Relaxed structures from a DFT study of Zn on Zr's site in HfZrO4 (P-1)

They can include metastable forms and reference structures, such as a clean host or a free molecule. Learned potentials proposed many of the starting structures, and made any amorphous part.

A periodic cell (Hf24O96ZnZr23), relaxed in r2SCAN:
144
Lattice="4.2063 -10.4216 -5.2528 -4.2767 -10.3946 5.2606 -6.9153 -0.0147 -10.4522" pbc="T T T"
Zr -3.579 -10.643 -14.16
O -2.498 -9.063 -13.057
O -4.343 -11.322 -12.273
O -4.298 -6.137 -12.265
Zn -0.945 -10.508 -11.93
Hf -3.159 -12.81 -11.556
Hf -3.068 -7.679 -11.574
O -4.87 -13.928 -11.252
O -4.815 -8.714 -11.251
O -6.736 -16.927 -10.561
O -6.724 -11.706 -10.566
O -6.696 -6.502 -10.562
O -6.689 -1.289 -10.574
O -1.629 -11.757 -10.533
O -1.98 -9.093 -10.303
O -3.987 -17.26 -9.708
O -3.944 -12.136 -9.667
O -3.876 -6.952 -9.661
Hf -5.633 -13.234 -9.367
Hf -5.586 -8.033 -9.361
Hf -5.608 -2.819 -9.357
Hf -5.695 -18.4 -9.327
Hf -0.581 -7.999 -9.275
Zr -2.747 -15.833 -8.959
Zr -2.7 -10.646 -8.965
Zr -2.724 -5.426 -8.952
Zr -7.875 -15.842 -8.908
Zr -7.841 -10.643 -8.924
Zr -7.821 -5.458 -8.923
O 0.65 -9.55 -8.746
O -4.453 -14.711 -8.635
O -4.427 -9.535 -8.644
O -4.413 -4.305 -8.643
O -1.123 -11.769 -7.96
O -6.256 -1.406 -7.961
O -6.267 -16.94 -7.935
O -6.265 -11.765 -7.944
O -6.239 -6.577 -7.946
O -1.138 -6.571 -7.941
O -6.771 -14.252 -7.709
O -1.622 -14.258 -7.737
O -6.743 -9.07 -7.695
O -1.621 -9.061 -7.687
O -6.741 -3.888 -7.705
O -8.6 -11.335 -7.051
O 1.693 -11.295 -7.063
O -8.603 -6.192 -7.052
O -3.429 -16.463 -7.038
O -3.43 -11.304 -7.032
O -3.426 -6.094 -7.026
O -4.102 -19.142 -6.871
Zr -0.032 -10.212 -6.76
Zr -5.18 -15.386 -6.734
Zr -5.157 -10.201 -6.735
Zr -5.157 -4.997 -6.73
Hf -2.246 -18.007 -6.428
Hf -7.404 -12.787 -6.296
Hf -2.26 -12.807 -6.322
Hf -7.382 -7.619 -6.263
Hf -2.258 -7.594 -6.286
O 1.164 -8.693 -6.06
O -9.095 -13.893 -5.979
O -3.981 -13.878 -6.025
O -3.955 -8.689 -6.018
O -3.95 -3.493 -6.014
O -8.996 -8.85 -5.784
O -0.739 -16.918 -5.375
O -0.687 -11.706 -5.352
O -5.816 -16.899 -5.318
O -5.823 -11.712 -5.319
O -5.819 -6.513 -5.331
O -0.672 -6.488 -5.345
O -1.172 -14.365 -5.119
O -6.313 -14.333 -5.092
O -6.264 -9.15 -5.075
O -1.141 -9.143 -5.105
O -6.276 -3.945 -5.102
O -1.123 -3.937 -5.106
O -3.113 -17.486 -4.576
O 2.119 -6.93 -4.472
O -2.999 -12.173 -4.414
O 2.111 -12.153 -4.449
O -8.208 -12.032 -4.428
O -2.993 -6.945 -4.412
O -2.984 -1.753 -4.422
Hf -4.721 -13.242 -4.137
Hf 0.407 -13.247 -4.146
Hf -4.694 -8.049 -4.131
Hf 0.418 -8.032 -4.146
Hf -4.714 -2.811 -4.135
Zr -1.876 -15.893 -3.754
Zr -1.795 -10.651 -3.709
Zr -1.792 -5.424 -3.699
Zr -6.9 -10.673 -3.632
O -3.586 -14.794 -3.454
O 1.58 -14.742 -3.425
O -3.502 -9.544 -3.425
O 1.589 -9.529 -3.437
O -3.527 -4.334 -3.419
O -8.347 -9.101 -3.071
O -0.28 -16.984 -2.756
O -5.332 -11.768 -2.729
O -0.221 -11.795 -2.73
O -5.357 -6.57 -2.729
O -0.212 -6.57 -2.728
O -0.759 -19.473 -2.51
O -5.859 -14.256 -2.47
O -0.759 -14.3 -2.511
O -5.752 -9.065 -2.487
O -0.714 -9.065 -2.488
O -0.695 -3.854 -2.487
O -2.606 -16.552 -1.861
O -7.65 -11.328 -1.815
O -2.524 -11.311 -1.799
O -2.531 -6.097 -1.796
Zr -4.289 -15.382 -1.49
Zr 0.843 -15.405 -1.531
Zr -4.233 -10.205 -1.495
Zr 0.875 -10.187 -1.518
Zr -4.246 -4.972 -1.514
Zr 0.904 -4.992 -1.511
Hf -1.403 -18.016 -1.092
Hf -6.527 -12.793 -1.058
Hf -1.359 -12.815 -1.088
Hf -1.344 -7.593 -1.081
Hf -1.34 -2.382 -1.081
O -3.079 -13.896 -0.792
O -3.051 -8.699 -0.771
O -3.054 -3.47 -0.794
O -4.937 -11.688 -0.095
O -0.302 -19.525 0.093
O -0.287 -14.343 0.116
O -5.415 -9.125 0.112
O -0.245 -9.123 0.125
O -0.24 -3.925 0.123
O -2.142 -12.121 0.794
O -2.131 -6.919 0.783
Hf -3.847 -13.211 1.114
Hf -3.83 -8.021 1.096
Zr -6.081 -10.618 1.53
O -2.665 -14.714 1.834
O -2.62 -9.46 1.877
O -4.484 -11.751 2.518
Zr -3.38 -10.181 3.743

A periodic cell (Hf24O96ZnZr23, charge +2), relaxed in r2SCAN:
144
Lattice="4.2063 -10.4216 -5.2528 -4.2767 -10.3946 5.2606 -6.9153 -0.0147 -10.4522" pbc="T T T"
Zr -3.654 -10.665 -14.198
O -2.116 -11.84 -13.22
O -2.58 -9.006 -13.051
O -4.339 -11.295 -12.241
O -4.328 -6.089 -12.243
Zn -1.732 -10.354 -11.868
Hf -3.215 -12.865 -11.539
Hf -3.161 -7.599 -11.55
O -4.871 -8.686 -11.251
O -4.91 -13.934 -11.24
O -6.752 -16.936 -10.551
O -6.741 -11.711 -10.552
O -6.706 -1.296 -10.564
O -1.693 -11.769 -10.524
O -6.714 -6.493 -10.549
O -2.093 -9.101 -10.296
O -3.976 -17.34 -9.648
O -3.976 -12.166 -9.638
O -3.911 -6.945 -9.643
Hf -5.755 -18.367 -9.353
Hf -5.628 -8.026 -9.355
Hf -5.664 -13.243 -9.344
Hf -0.55 -8.047 -9.348
Hf -5.617 -2.824 -9.334
Zr -7.903 -15.834 -8.905
Zr -2.755 -15.845 -8.946
Zr -2.74 -10.669 -8.925
Zr -7.841 -10.638 -8.901
Zr -7.842 -5.443 -8.915
Zr -2.72 -5.449 -8.937
O 0.674 -9.528 -8.695
O -4.434 -4.34 -8.652
O -4.47 -14.739 -8.631
O -4.458 -9.541 -8.647
O -1.134 -11.778 -7.958
O -1.122 -6.615 -7.966
O -6.298 -16.929 -7.93
O -6.274 -11.77 -7.921
O -6.254 -6.564 -7.932
O -6.783 -14.251 -7.685
O -1.642 -14.254 -7.742
O -6.764 -9.055 -7.7
O -1.627 -9.082 -7.709
O -6.753 -3.894 -7.699
O 1.665 -11.332 -7.092
O -3.433 -16.5 -7.031
O -8.578 -11.316 -6.985
O -3.448 -11.31 -7.014
O -8.612 -6.157 -7.02
O -3.404 -6.067 -6.995
Zr -5.154 -10.185 -6.762
Zr -0.049 -10.214 -6.757
Zr -5.182 -15.404 -6.728
Zr -5.16 -5.004 -6.742
Hf -2.146 -17.942 -6.371
Hf -7.41 -12.812 -6.277
Hf -2.278 -12.819 -6.305
Hf -7.411 -7.599 -6.276
Hf -2.243 -7.61 -6.304
O -3.904 -19.129 -6.222
O -3.976 -3.373 -6.118
O -9.117 -13.857 -5.963
O -4.002 -13.89 -5.987
O -3.963 -8.67 -6.028
O 1.151 -8.705 -6.039
O -9.035 -8.811 -5.812
O -0.681 -16.878 -5.35
O -5.847 -16.904 -5.324
O -5.813 -11.693 -5.301
O -0.731 -11.704 -5.336
O -5.838 -6.514 -5.325
O -0.68 -6.485 -5.337
O -6.323 -14.332 -5.067
O -1.194 -14.35 -5.121
O -6.261 -9.141 -5.118
O -1.17 -9.141 -5.104
O -6.258 -3.953 -5.107
O -1.144 -3.935 -5.097
O -3.049 -1.629 -4.579
O -3.078 -17.421 -4.531
O 2.069 -12.145 -4.453
O -3.06 -12.161 -4.387
O -2.988 -6.96 -4.399
O 2.109 -6.942 -4.45
O -8.167 -12.062 -4.291
Hf -4.739 -2.773 -4.161
Hf -4.739 -13.27 -4.115
Hf 0.368 -13.244 -4.138
Hf -4.692 -8.012 -4.141
Hf 0.398 -8.036 -4.135
Zr -6.85 -10.598 -3.8
Zr -1.858 -15.881 -3.741
Zr -1.83 -10.646 -3.7
Zr -1.805 -5.447 -3.672
O -3.512 -4.274 -3.454
O -3.574 -14.783 -3.438
O 1.553 -14.737 -3.42
O -3.594 -9.583 -3.425
O 1.544 -9.549 -3.432
O -8.512 -9.387 -3.244
O -0.277 -16.993 -2.734
O -0.263 -11.788 -2.716
O -0.221 -6.571 -2.71
O -5.319 -6.537 -2.729
O -5.661 -11.767 -2.582
O -0.767 -19.481 -2.496
O -5.829 -14.307 -2.458
O -0.779 -14.289 -2.501
O -0.756 -9.067 -2.483
O -5.842 -9.04 -2.496
O -0.712 -3.852 -2.486
O -2.586 -16.551 -1.841
O -2.588 -11.323 -1.787
O -8.321 -9.826 -1.827
O -2.541 -6.081 -1.795
Zr -4.252 -15.435 -1.498
Zr 0.807 -15.408 -1.529
Zr -4.262 -10.184 -1.475
Zr 0.844 -10.189 -1.502
Zr 0.867 -4.973 -1.488
Zr -4.246 -4.932 -1.527
Hf -1.419 -18.038 -1.083
Hf -1.384 -12.813 -1.076
Hf -1.357 -7.593 -1.073
Hf -1.349 -2.388 -1.081
Hf -6.409 -12.97 -0.946
O -3.108 -13.898 -0.771
O -3.08 -8.683 -0.784
O -3.066 -3.462 -0.784
O -4.919 -11.696 -0.064
O -0.329 -19.539 0.102
O -0.318 -14.352 0.125
O -5.393 -9.116 0.128
O -0.277 -9.127 0.131
O -0.259 -3.917 0.136
O -2.132 -12.134 0.829
O -2.121 -6.936 0.808
Hf -3.819 -13.196 1.148
Hf -3.814 -8.022 1.125
Zr -6.077 -10.603 1.545
O -2.683 -14.712 1.856
O -2.636 -9.492 1.877
O -4.488 -11.75 2.538
Zr -3.387 -10.193 3.759

A periodic cell (Hf24O96ZnZr23, charge +1, atomic moments summing to 0.9 μB), relaxed in r2SCAN:
144
Lattice="4.2063 -10.4216 -5.2528 -4.2767 -10.3946 5.2606 -6.9153 -0.0147 -10.4522" pbc="T T T"
Zr -3.623 -10.655 -14.185
O -2.616 -9.044 -13.018
O -4.355 -11.316 -12.256
O -4.292 -6.107 -12.243
Zn -1.422 -10.349 -12.049
Hf -3.12 -7.641 -11.551
Hf -3.191 -12.835 -11.55
O -4.86 -8.692 -11.253
O -4.893 -13.926 -11.239
O -6.743 -16.92 -10.557
O -6.729 -11.709 -10.554
O -1.678 -11.749 -10.557
O -6.697 -6.497 -10.557
O -6.686 -1.296 -10.567
O -2.013 -9.104 -10.321
O -3.926 -17.374 -9.655
O -3.955 -12.163 -9.643
O -3.878 -6.97 -9.634
Hf -5.609 -8.034 -9.362
Hf -5.599 -2.83 -9.351
Hf -5.661 -18.464 -9.344
Hf -5.639 -13.249 -9.348
Hf -0.524 -8.041 -9.324
Zr -2.736 -15.856 -8.956
Zr -2.714 -10.651 -8.968
Zr -7.857 -15.864 -8.909
Zr -7.827 -10.638 -8.907
Zr -2.71 -5.455 -8.939
Zr -7.827 -5.43 -8.924
O -4.443 -9.548 -8.657
O 0.705 -9.519 -8.669
O -4.436 -4.371 -8.671
O -4.448 -14.753 -8.633
O -1.122 -11.765 -7.974
O -1.109 -6.601 -7.955
O -6.31 -1.437 -7.97
O -6.26 -16.981 -7.935
O -6.261 -11.781 -7.927
O -6.238 -6.568 -7.94
O -6.756 -14.27 -7.686
O -1.642 -14.248 -7.742
O -6.743 -9.06 -7.714
O -1.612 -9.07 -7.711
O -6.738 -3.895 -7.707
O 1.686 -11.323 -7.081
O -3.45 -16.568 -7.042
O -8.546 -11.286 -6.966
O -3.434 -11.306 -7.028
O -8.565 -6.098 -7.015
O -3.39 -6.057 -6.987
Zr -5.148 -10.204 -6.753
Zr -0.032 -10.207 -6.753
Zr -5.178 -15.419 -6.729
Zr -5.149 -4.994 -6.746
Hf -7.392 -12.809 -6.268
Hf -2.281 -12.81 -6.31
Hf -7.396 -7.59 -6.309
Hf -2.24 -7.606 -6.297
O -3.975 -3.341 -6.138
O -3.751 -19.253 -6.011
O -9.111 -13.861 -5.992
O -3.996 -13.9 -5.986
O -9.099 -8.679 -6.003
O -3.962 -8.673 -6.026
O 1.166 -8.698 -6.039
O -5.814 -16.912 -5.317
O -5.824 -11.685 -5.299
O -0.728 -11.699 -5.341
O -5.809 -6.501 -5.332
O -0.674 -6.48 -5.335
O -6.312 -14.348 -5.073
O -1.179 -14.338 -5.121
O -6.287 -9.131 -5.123
O -1.162 -9.139 -5.105
O -6.249 -3.955 -5.11
O -1.132 -3.93 -5.108
O -3.049 -17.38 -4.508
O 2.087 -12.142 -4.458
O -3.015 -1.663 -4.527
O -3.068 -12.149 -4.395
O -2.983 -6.965 -4.394
O 2.124 -6.951 -4.446
O -8.138 -12.145 -4.303
Hf -4.742 -2.76 -4.17
Hf -4.768 -13.235 -4.119
Hf 0.387 -13.233 -4.141
Hf -4.701 -8.012 -4.144
Hf 0.413 -8.037 -4.14
Zr -7.001 -10.506 -3.757
Zr -1.845 -15.855 -3.724
Zr -1.832 -10.643 -3.7
Zr -1.798 -5.445 -3.678
O -3.509 -4.274 -3.468
O -3.564 -14.751 -3.428
O 1.558 -14.739 -3.437
O -8.713 -9.564 -3.42
O -3.59 -9.575 -3.426
O 1.547 -9.556 -3.44
O -0.261 -16.989 -2.735
O -0.266 -11.783 -2.719
O -0.212 -6.575 -2.716
O -5.299 -6.513 -2.726
O -5.707 -11.726 -2.567
O -0.753 -19.478 -2.498
O -5.824 -14.285 -2.462
O -0.76 -14.28 -2.494
O -0.751 -9.066 -2.486
O -5.847 -8.991 -2.506
O -0.691 -3.855 -2.499
O -2.569 -16.535 -1.827
O -2.591 -11.321 -1.784
O -2.523 -6.065 -1.791
Zr -4.246 -15.423 -1.505
Zr 0.826 -15.406 -1.517
Zr -4.277 -10.182 -1.492
Zr 0.856 -10.19 -1.511
Zr 0.898 -4.99 -1.506
Zr -4.229 -4.911 -1.535
O -7.941 -10.117 -1.166
Hf -1.385 -18.027 -1.073
Hf -1.372 -12.811 -1.073
Hf -1.351 -7.594 -1.078
Hf -6.313 -7.492 -1.099
Hf -1.324 -2.386 -1.081
Hf -6.403 -12.938 -0.954
O -3.096 -13.892 -0.769
O -3.086 -8.663 -0.806
O -3.052 -3.447 -0.793
O -4.9 -11.691 -0.056
O -4.86 -6.439 -0.096
O -0.308 -19.546 0.1
O -0.301 -14.345 0.13
O -5.374 -9.11 0.13
O -0.27 -9.129 0.124
O -0.249 -3.923 0.117
O -2.106 -12.152 0.843
O -2.096 -6.949 0.819
Hf -3.797 -13.207 1.149
Hf -3.795 -8.025 1.125
Zr -6.05 -10.604 1.558
O -2.662 -14.74 1.837
O -2.649 -9.537 1.821
O -4.472 -11.755 2.54
Zr -3.371 -10.185 3.749

A periodic cell (Hf12O48ZnZr11), relaxed in r2SCAN:
72
Lattice="-6.0065 5.1987 -5.2178 -6.0416 -5.2094 -5.2139 -3.3502 0.0228 10.493" pbc="T T T"
O -8.378 -0.845 -6.967
Zn -10.196 -0.203 -6.923
Hf -7.326 -2.39 -6.301
O -10.218 1.468 -5.828
O -10.959 -1.287 -5.268
O -6.238 -3.945 -5.15
O -6.269 1.297 -5.112
O -11.457 1.427 -4.97
O -8.106 3.368 -4.539
O -8.083 -1.776 -4.38
Hf -9.826 -2.799 -4.132
Hf -9.803 2.463 -3.973
Zr -12.02 -0.3 -3.65
Zr -6.917 -0.227 -3.701
O -8.639 0.894 -3.428
O -5.368 3.785 -2.753
O -10.433 -1.359 -2.672
O -5.288 -1.342 -2.701
O -6.049 -3.788 -2.611
O -5.797 1.321 -2.473
O -10.916 1.364 -2.409
O -2.5 -0.975 -1.811
O -12.763 -0.903 -1.772
O -7.622 -0.872 -1.797
O -7.666 4.287 -1.824
Zr -9.351 0.219 -1.462
Zr -4.219 0.215 -1.482
Zr -14.445 0.294 -1.488
Hf -6.426 -2.372 -1.137
Hf -6.435 2.832 -1.071
O -8.172 -3.45 -0.796
O -8.156 1.735 -0.771
O -3.025 1.748 -0.818
O -10.034 -1.263 -0.068
O -4.875 -1.24 -0.058
O -5.362 1.296 0.129
O -10.476 1.295 0.182
O -7.22 -1.681 0.785
O -7.232 3.499 0.813
O -12.361 -1.717 0.879
Hf -8.903 -2.779 1.104
Hf -8.916 2.395 1.111
Zr -6.034 -0.194 1.533
Zr -0.88 -0.169 1.543
Zr -11.179 -0.189 1.605
O -7.676 -4.26 1.832
O -2.686 0.809 1.756
O -7.748 0.911 1.844
O -12.858 0.945 1.916
O -9.507 -1.328 2.523
O -9.495 3.9 2.538
O -4.452 -1.321 2.563
O -10.036 -3.825 2.754
O -10.05 1.422 2.796
O -4.931 1.381 2.762
O -6.752 -0.876 3.453
Zr -3.332 0.257 3.731
Zr -8.472 0.213 3.753
Hf -5.574 -2.36 4.213
Hf -5.546 2.815 4.196
Hf -10.488 2.934 4.165
O -7.258 -3.458 4.499
O -7.274 1.738 4.481
O -9.066 3.974 5.139
O -9.121 -1.253 5.178
O -3.995 -1.249 5.153
O -4.456 1.304 5.373
O -6.325 -1.697 6.074
Hf -8.049 -2.836 6.414
Hf -8.01 2.373 6.378
Zr -5.12 -0.204 6.776
O -6.827 0.899 7.092

A periodic cell (Hf12O48ZnZr11, charge +2), relaxed in HSE06:
72
Lattice="-6.0065 5.1987 -5.2178 -6.0416 -5.2094 -5.2139 -3.3502 0.0228 10.493" pbc="T T T"
O -9.138 0.574 -7.049
Zn -11.036 0.054 -6.597
Hf -7.26 -2.583 -6.22
O -8.951 1.677 -6.221
O -11 -1.356 -5.253
O -6.273 -3.958 -5.122
O -6.216 1.256 -5.115
O -11.412 1.301 -5.023
O -8.148 -1.633 -4.579
O -8.133 3.402 -4.524
Hf -9.834 -2.794 -4.148
Hf -4.739 -2.767 -4.086
Hf -9.879 2.375 -4.079
Zr -6.913 -0.212 -3.706
Zr -12.024 -0.258 -3.649
O -8.617 0.899 -3.418
O -10.444 -1.375 -2.686
O -5.314 -1.327 -2.689
O -5.41 3.781 -2.742
O -5.897 -3.823 -2.576
O -5.791 1.291 -2.482
O -10.918 1.324 -2.436
O -7.678 -0.96 -1.88
O -12.754 -0.941 -1.766
O -2.458 -0.871 -1.8
O -7.668 4.271 -1.834
Zr -14.413 0.195 -1.46
Zr -9.329 0.198 -1.533
Zr -4.205 0.187 -1.513
Hf -6.467 -2.395 -1.075
Hf -6.46 2.749 -1.072
O -3.054 1.821 -0.893
O -8.163 -3.549 -0.72
O -8.134 1.655 -0.75
O -9.989 -1.281 -0.066
O -4.891 -1.311 -0.105
O -5.322 1.229 0.129
O -10.443 1.255 0.133
O -7.268 -1.673 0.788
O -7.243 3.51 0.805
O -12.329 -1.649 0.955
Hf -8.899 -2.865 1.124
Hf -8.878 2.388 1.117
Zr -11.011 -0.198 1.439
Zr -0.958 -0.294 1.503
Zr -6.025 -0.235 1.538
O -2.621 0.876 1.779
O -7.662 -4.26 1.931
O -7.716 0.878 1.886
O -12.638 1.019 2.093
O -4.471 -1.373 2.512
O -9.506 3.861 2.53
O -9.834 -1.338 2.666
O -9.987 -3.897 2.77
O -10.001 1.344 2.762
O -4.922 1.331 2.769
O -6.817 -0.978 3.43
Zr -3.341 0.209 3.713
Zr -8.427 0.24 3.776
Hf -10.54 2.879 4.132
Hf -5.585 -2.404 4.203
Hf -5.523 2.783 4.179
O -7.24 1.725 4.505
O -7.204 -3.627 4.684
O -4.023 -1.281 5.124
O -9.082 -1.308 5.201
O -9.079 3.95 5.165
O -4.447 1.278 5.387
O -6.323 -1.728 6.093
Hf -8.001 2.389 6.402
Zr -5.124 -0.221 6.784
O -6.821 0.881 7.083

A periodic cell (Hf12O48ZnZr11, charge +1, net moment 1 μB), relaxed in HSE06:
72
Lattice="-6.0065 5.1987 -5.2178 -6.0416 -5.2094 -5.2139 -3.3502 0.0228 10.493" pbc="T T T"
Zn -10.761 0.05 -6.788
O -8.782 0.291 -6.37
Hf -7.244 -2.554 -6.206
O -8.799 1.533 -5.992
O -11.002 -1.338 -5.299
O -6.263 -3.96 -5.126
O -11.35 1.31 -5.05
O -6.217 1.262 -5.109
O -8.129 -1.686 -4.513
O -8.118 3.433 -4.507
Hf -9.852 -2.789 -4.156
Hf -9.864 2.385 -4.045
Zr -12.021 -0.23 -3.709
Zr -6.888 -0.239 -3.685
O -8.603 0.894 -3.397
O -5.421 3.748 -2.753
O -10.45 -1.354 -2.714
O -5.298 -1.379 -2.687
O -5.954 -3.856 -2.541
O -5.785 1.27 -2.474
O -10.918 1.342 -2.449
O -12.732 -0.875 -1.77
O -7.652 -0.94 -1.84
O -2.484 -0.935 -1.809
O -7.683 4.28 -1.826
Zr -14.409 0.228 -1.504
Zr -9.339 0.19 -1.519
Zr -4.213 0.177 -1.51
Hf -6.453 -2.425 -1.066
Hf -6.464 2.772 -1.08
O -3.048 1.814 -0.899
O -8.161 1.674 -0.757
O -8.2 -3.5 -0.739
O -10.021 -1.262 -0.072
O -4.879 -1.308 -0.094
O -5.336 1.232 0.12
O -10.491 1.276 0.122
O -7.258 -1.694 0.821
O -7.227 3.487 0.814
O -12.313 -1.735 0.932
Hf -8.956 -2.813 1.116
Hf -8.898 2.393 1.102
Zr -0.942 -0.262 1.522
Zr -6.046 -0.214 1.536
Zr -11.182 -0.096 1.478
O -7.711 -4.291 1.836
O -12.881 0.828 1.843
O -2.641 0.872 1.772
O -7.76 0.865 1.854
O -4.481 -1.35 2.519
O -9.497 3.891 2.524
O -9.894 -1.3 2.67
O -10.039 1.401 2.746
O -10.01 -3.873 2.761
O -4.932 1.356 2.754
O -6.798 -0.888 3.448
Zr -3.346 0.236 3.709
Zr -8.48 0.232 3.759
Hf -5.588 -2.371 4.171
Hf -5.546 2.811 4.176
Hf -10.501 2.916 4.157
O -7.298 -3.455 4.479
O -7.282 1.752 4.458
O -4.01 -1.258 5.122
O -9.097 -1.279 5.197
O -9.056 3.971 5.156
O -4.471 1.28 5.373
O -6.287 -1.757 6.09
Hf -8.014 -2.84 6.411
Hf -7.989 2.371 6.384
Zr -5.118 -0.226 6.772
O -6.832 0.842 7.071

A periodic cell (Hf12O48ZnZr11), relaxed in HSE06:
72
Lattice="-6.0065 5.1987 -5.2178 -6.0416 -5.2094 -5.2139 -3.3502 0.0228 10.493" pbc="T T T"
O -8.527 -0.935 -7.081
O -9.18 1.673 -6.871
Zn -10.299 -0.087 -6.667
Hf -7.397 -2.394 -6.302
O -10.976 -1.326 -5.254
O -6.277 -3.947 -5.114
O -6.274 1.261 -5.106
O -11.317 1.337 -4.993
O -8.18 3.339 -4.557
O -8.121 -1.742 -4.403
Hf -9.853 -2.815 -4.103
Hf -4.777 -2.793 -4.08
Hf -9.908 2.434 -3.972
Zr -12.032 -0.214 -3.671
Zr -6.957 -0.22 -3.675
O -8.674 0.875 -3.43
O -5.394 3.816 -2.75
O -10.485 -1.338 -2.673
O -5.345 -1.327 -2.69
O -5.87 -3.879 -2.576
O -5.826 1.324 -2.475
O -10.94 1.344 -2.371
O -7.719 4.236 -1.879
O -12.834 -0.939 -1.822
O -7.665 -0.927 -1.801
O -2.506 -0.838 -1.821
Zr -9.347 0.201 -1.463
Zr -4.243 0.23 -1.493
Zr -14.488 0.239 -1.449
Hf -6.397 -2.457 -1.082
Hf -6.459 2.833 -1.076
O -3.058 1.723 -0.765
O -8.131 -3.552 -0.737
O -8.157 1.694 -0.75
O -10.032 -1.275 -0.064
O -4.867 -1.285 -0.085
O -5.375 1.255 0.144
O -10.466 1.275 0.212
O -7.221 -1.69 0.776
O -12.426 -1.581 0.813
O -7.264 3.576 0.77
Hf -8.904 -2.812 1.124
Hf -8.899 2.394 1.126
Zr -6.051 -0.221 1.54
Zr -0.914 -0.234 1.514
Zr -11.109 -0.242 1.629
O -2.64 0.843 1.813
O -7.687 -4.224 1.944
O -7.682 0.933 1.885
O -12.554 1.327 2.2
O -9.553 -1.321 2.526
O -9.579 3.877 2.528
O -4.493 -1.338 2.562
O -10.039 -3.831 2.781
O -9.956 1.353 2.791
O -4.918 1.356 2.781
O -6.819 -0.966 3.417
Zr -3.344 0.233 3.734
Zr -8.448 0.228 3.779
Hf -10.674 2.851 4.096
Hf -5.572 2.85 4.182
Hf -5.607 -2.385 4.257
O -7.251 1.7 4.518
O -7.206 -3.638 4.713
O -4.038 -1.259 5.146
O -9.166 3.945 5.133
O -9.151 -1.275 5.181
O -4.45 1.305 5.387
O -6.409 -1.59 6.036
Hf -8.058 2.409 6.371
Zr -5.157 -0.169 6.781
O -6.828 0.981 7.127

A periodic cell (Hf12O48ZnZr11, charge -2), relaxed in HSE06:
72
Lattice="-6.0065 5.1987 -5.2178 -6.0416 -5.2094 -5.2139 -3.3502 0.0228 10.493" pbc="T T T"
O -8.476 -0.909 -7.039
Zn -10.138 0.162 -6.738
Hf -7.365 -2.375 -6.308
Hf -7.407 2.788 -6.281
O -9.1 1.751 -5.987
O -10.94 -1.26 -5.281
O -6.259 -3.956 -5.109
O -6.258 1.257 -5.085
O -11.488 1.369 -4.952
O -8.097 -1.747 -4.393
O -8.094 3.483 -4.397
Hf -9.848 -2.789 -4.122
Hf -9.813 2.355 -4.134
Zr -12.03 -0.195 -3.693
Zr -6.912 -0.243 -3.672
O -8.618 0.867 -3.37
O -5.316 -1.356 -2.711
O -10.468 -1.338 -2.681
O -5.389 3.786 -2.75
O -5.881 -3.851 -2.512
O -5.812 1.314 -2.461
O -10.918 1.331 -2.418
O -12.791 -0.866 -1.767
O -7.636 -0.899 -1.779
O -2.518 -0.863 -1.811
O -7.661 4.331 -1.779
Zr -14.513 0.225 -1.473
Zr -9.336 0.224 -1.464
Zr -4.242 0.225 -1.499
Hf -6.419 -2.452 -1.07
Hf -6.418 2.87 -1.065
O -8.207 -3.464 -0.777
O -8.152 1.735 -0.762
O -3.051 1.734 -0.795
O -10.046 -1.258 -0.073
O -4.901 -1.245 -0.1
O -5.365 1.28 0.143
O -10.473 1.29 0.169
O -12.359 -1.736 0.843
O -7.24 -1.693 0.829
O -7.215 3.508 0.828
Hf -8.938 -2.801 1.121
Hf -8.918 2.404 1.125
Zr -6.033 -0.222 1.537
Zr -11.2 -0.207 1.598
Zr -0.857 -0.205 1.557
O -7.781 -4.32 1.845
O -12.85 0.898 1.785
O -7.737 0.901 1.85
O -2.631 0.879 1.817
O -9.533 -1.336 2.536
O -4.472 -1.345 2.513
O -9.578 3.88 2.521
O -10.084 -3.839 2.772
O -10.042 1.365 2.788
O -4.933 1.367 2.754
O -6.757 -0.855 3.455
Zr -3.349 0.242 3.712
Zr -8.486 0.232 3.752
Hf -5.581 -2.38 4.173
Hf -5.572 2.841 4.169
O -7.317 -3.444 4.436
O -7.294 1.742 4.453
O -4.013 -1.249 5.127
O -9.128 3.946 5.143
O -9.141 -1.249 5.167
O -4.479 1.286 5.368
O -6.324 -1.709 6.065
Hf -8.047 -2.844 6.392
Hf -8.054 2.408 6.364
Zr -5.142 -0.204 6.775
O -6.858 0.896 7.077
